Relaxed point defects in Li2MoO4 (Fd-3m)

Each is one defect in a periodic cell, named by the atoms that it adds and removes. Nearby atoms may have rearranged, and its site needn't be the most stable one. Unless it was free, the lattice is the bulk crystal's, which may come from another functional.

One O vacancy (Li24Mo12O47), relaxed in r2SCAN:
83
Lattice="8.4117 4.2058 -4.2058 -21.0292 -16.8233 4.2058 -4.2058 8.4117 -4.2058" pbc="T T T"
Mo 1.05 9.449 -7.376
O -2.13 6.252 -6.346
Li -0.01 6.293 -6.29
Li -2.086 8.383 -6.335
O 0.038 8.425 -6.35
O 4.171 8.374 -6.265
Mo 3.155 7.363 -5.224
O -6.303 0.024 -4.252
O -4.258 6.274 -4.253
O -12.667 -2.103 -4.166
O -10.561 0.013 -4.162
Li -8.402 0.001 -4.244
O -8.377 2.103 -4.25
O -4.214 2.08 -4.209
O -0.001 2.134 -4.23
Li 2.125 2.091 -4.194
O -6.345 4.204 -4.202
Li -4.22 4.207 -4.215
O -2.064 4.169 -4.236
O 2.09 4.227 -4.155
Li 4.205 4.193 -4.19
O 6.265 4.186 -4.228
Li -2.092 6.282 -4.216
O 0.045 6.268 -4.164
Li -6.305 2.111 -3.999
Mo -16.074 -3.463 -3.452
Mo -11.587 1.037 -3.151
Mo -3.182 1.056 -3.177
Mo -7.344 -3.158 -3.134
O -2.163 2.082 -2.158
Li -14.715 -8.4 -2.092
O -18.968 -6.365 -2.124
Li -16.838 -6.335 -2.086
O -14.71 -6.271 -2.087
O -10.537 -6.331 -2.106
Li -8.405 -6.32 -2.075
O -16.884 -4.273 -2.094
O -4.178 -4.251 -2.093
Li -18.957 -4.233 -2.082
O -12.669 -4.182 -2.092
Li -10.496 -4.222 -2.103
O -8.366 -4.185 -2.111
Li -2.086 -3.957 -2.081
Li -12.416 -2.095 -2.094
O -10.45 -2.08 -2.076
O -6.316 -2.125 -2.12
Li -4.207 -2.065 -2.111
O -2.06 -1.995 -2.054
O -12.619 -0.002 -2.134
O -8.418 -0.022 -2.068
Li -6.314 -0.016 -2.08
O -4.204 0.044 -2.144
O -0.028 -0.02 -2.141
Li -0.011 2.112 -2.122
O 2.124 2.109 -2.05
O -6.287 2.126 -2.033
Mo -5.198 -5.295 -1.08
Mo -13.704 -5.21 -1.081
Mo -9.436 -1.048 -1.046
Mo -1.011 -0.981 -1.005
O -12.675 -10.514 -0.052
O -23.129 -8.479 -0.056
O -12.678 -6.227 -0.055
O -6.221 -4.273 -0.055
O -16.853 -10.483 0.004
Li -14.745 -10.505 -0.005
Li -12.616 -8.453 0.007
O -10.51 -8.457 0.032
Li -21.073 -8.41 0.016
O -18.896 -8.433 -0.001
O -14.746 -8.383 0.034
Li -18.914 -6.325 -0.005
O -16.787 -6.349 0.05
Li -10.528 -6.27 0.004
O -8.39 -6.344 0.026
O -10.56 -4.162 0.007
Li -8.401 -4.219 0.005
O -4.185 -2.138 0.027
Mo -19.963 -11.569 1.072
O -21 -12.588 2.082
O -14.672 -10.508 2.128
O -16.883 -12.684 2.196
Mo -17.908 -13.706 3.218
